Relaxed structures from a DFT study of Ag on Rh's site at the coherent twin boundary on (111) in Rh (Fm-3m)

They can include metastable forms and reference structures, such as a clean host or a free molecule. Learned potentials proposed many of the starting structures, and made any amorphous part.

A guest at one site (AgRh191), relaxed in r2SCAN:
192
Lattice="8.0634 -4.6554 0 0 9.3109 0 0 0 35.1183" pbc="T T T"
Rh 4.032 -2.328 -0.002
Rh 6.701 -2.296 -0.002
Ag 0 0 -0.002
Rh 2.724 0 -0.002
Rh 5.376 0 -0.002
Rh 4.032 2.328 -0.002
Rh 6.701 2.296 -0.002
Rh 1.362 2.359 -0.002
Rh 0 4.655 -0.002
Rh 2.688 4.655 -0.002
Rh 5.339 4.655 -0.002
Rh 1.362 6.952 -0.002
Rh 5.385 -3.109 2.19
Rh 1.365 -0.788 2.233
Rh 4.035 -0.78 2.199
Rh 6.721 -0.771 2.199
Rh 2.679 1.547 2.19
Rh 0 1.576 2.233
Rh 5.371 1.551 2.199
Rh 1.342 3.884 2.199
Rh 4.029 3.876 2.199
Rh 6.699 3.868 2.233
Rh 0 6.218 2.19
Rh 2.693 6.207 2.199
Rh 6.719 -3.879 4.4
Rh 2.691 -1.554 4.402
Rh 5.379 -1.552 4.395
Rh 1.345 0.776 4.4
Rh 4.03 0.773 4.395
Rh 6.718 0.779 4.395
Rh 0 3.107 4.402
Rh 2.685 3.104 4.395
Rh 5.373 3.102 4.402
Rh 1.345 5.434 4.395
Rh 4.033 5.429 4.395
Rh 0 7.758 4.4
Rh 4.03 -2.327 6.578
Rh 6.718 -2.327 6.586
Rh 0 0 6.584
Rh 2.689 0.001 6.586
Rh 5.376 0 6.584
Rh 1.345 2.328 6.586
Rh 4.034 2.329 6.578
Rh 6.72 2.326 6.586
Rh 0 4.653 6.578
Rh 2.688 4.655 6.584
Rh 5.375 4.657 6.586
Rh 1.343 6.982 6.586
Rh 5.377 -3.104 8.783
Rh 1.344 -0.776 8.783
Rh 4.032 -0.776 8.782
Rh 6.72 -0.775 8.782
Rh 0 1.552 8.783
Rh 2.687 1.551 8.783
Rh 5.375 1.552 8.782
Rh 1.344 3.88 8.782
Rh 4.031 3.879 8.782
Rh 6.72 3.88 8.783
Rh 0 6.209 8.783
Rh 2.689 6.207 8.782
Rh 4.032 -2.328 10.981
Rh 6.72 -2.327 10.982
Rh 0 0 10.981
Rh 2.688 0 10.982
Rh 5.376 0 10.98
Rh 1.344 2.328 10.982
Rh 4.032 2.328 10.981
Rh 6.719 2.328 10.982
Rh 0 4.656 10.981
Rh 2.688 4.655 10.98
Rh 5.375 4.655 10.982
Rh 1.344 6.983 10.982
Rh 6.719 -3.879 13.168
Rh 2.688 -1.552 13.167
Rh 5.376 -1.552 13.168
Rh 1.344 0.776 13.168
Rh 4.032 0.776 13.168
Rh 6.719 0.776 13.168
Rh 0 3.104 13.167
Rh 2.688 3.104 13.168
Rh 5.376 3.104 13.167
Rh 1.344 5.431 13.168
Rh 4.032 5.431 13.168
Rh 0 7.759 13.168
Rh 5.376 -3.104 15.363
Rh 1.344 -0.776 15.363
Rh 4.032 -0.776 15.363
Rh 6.72 -0.776 15.363
Rh 0 1.552 15.363
Rh 2.688 1.552 15.363
Rh 5.375 1.552 15.363
Rh 1.344 3.88 15.363
Rh 4.032 3.879 15.363
Rh 6.719 3.879 15.363
Rh 0 6.207 15.363
Rh 2.688 6.207 15.363
Rh 4.032 -2.328 17.557
Rh 6.72 -2.328 17.557
Rh 0 0 17.557
Rh 2.688 0 17.557
Rh 5.376 0 17.557
Rh 1.344 2.328 17.557
Rh 4.032 2.328 17.557
Rh 6.72 2.328 17.557
Rh 0 4.655 17.557
Rh 2.688 4.655 17.557
Rh 5.376 4.655 17.557
Rh 1.344 6.983 17.557
Rh 6.719 -3.879 19.751
Rh 2.688 -1.552 19.751
Rh 5.375 -1.552 19.751
Rh 1.344 0.776 19.751
Rh 4.032 0.776 19.751
Rh 6.72 0.776 19.751
Rh 0 3.103 19.751
Rh 2.688 3.103 19.751
Rh 5.376 3.104 19.751
Rh 1.344 5.431 19.751
Rh 4.032 5.432 19.751
Rh 0 7.759 19.751
Rh 5.376 -3.104 21.947
Rh 1.344 -0.776 21.946
Rh 4.032 -0.776 21.946
Rh 6.719 -0.776 21.946
Rh 0 1.552 21.946
Rh 2.688 1.552 21.947
Rh 5.376 1.552 21.946
Rh 1.344 3.88 21.946
Rh 4.032 3.88 21.946
Rh 6.719 3.879 21.946
Rh 0 6.207 21.947
Rh 2.688 6.207 21.946
Rh 4.032 -2.328 24.133
Rh 6.719 -2.328 24.132
Rh 0 0 24.132
Rh 2.688 0 24.132
Rh 5.376 0 24.134
Rh 1.344 2.328 24.132
Rh 4.032 2.328 24.133
Rh 6.72 2.327 24.132
Rh 0 4.655 24.133
Rh 2.688 4.655 24.134
Rh 5.375 4.656 24.132
Rh 1.344 6.983 24.132
Rh 6.72 -3.88 26.331
Rh 2.687 -1.551 26.331
Rh 5.375 -1.552 26.332
Rh 1.344 0.776 26.331
Rh 4.032 0.776 26.332
Rh 6.72 0.775 26.332
Rh 0 3.102 26.331
Rh 2.689 3.104 26.332
Rh 5.377 3.104 26.331
Rh 1.344 5.431 26.332
Rh 4.031 5.432 26.332
Rh 0 7.759 26.331
Rh 4.034 -2.329 28.536
Rh 6.72 -2.326 28.527
Rh 0 0 28.53
Rh 2.689 -0.001 28.527
Rh 5.376 0 28.53
Rh 1.343 2.329 28.527
Rh 4.03 2.327 28.536
Rh 6.718 2.327 28.527
Rh 0 4.658 28.536
Rh 2.688 4.655 28.53
Rh 5.375 4.654 28.527
Rh 1.345 6.983 28.527
Rh 5.373 -3.102 30.712
Rh 1.345 -0.776 30.713
Rh 4.03 -0.773 30.719
Rh 6.718 -0.779 30.719
Rh 0 1.553 30.713
Rh 2.691 1.554 30.712
Rh 5.379 1.552 30.719
Rh 1.345 3.877 30.719
Rh 4.033 3.882 30.719
Rh 6.719 3.879 30.713
Rh 0 6.204 30.712
Rh 2.685 6.207 30.719
Rh 6.699 -3.868 32.881
Rh 5.371 -1.551 32.915
Rh 2.679 -1.547 32.923
Rh 1.365 0.788 32.881
Rh 4.035 0.78 32.915
Rh 6.721 0.771 32.915
Rh 0 3.093 32.923
Rh 2.693 3.104 32.915
Rh 5.385 3.109 32.923
Rh 1.342 5.427 32.915
Rh 4.029 5.435 32.915
Rh 0 7.735 32.881
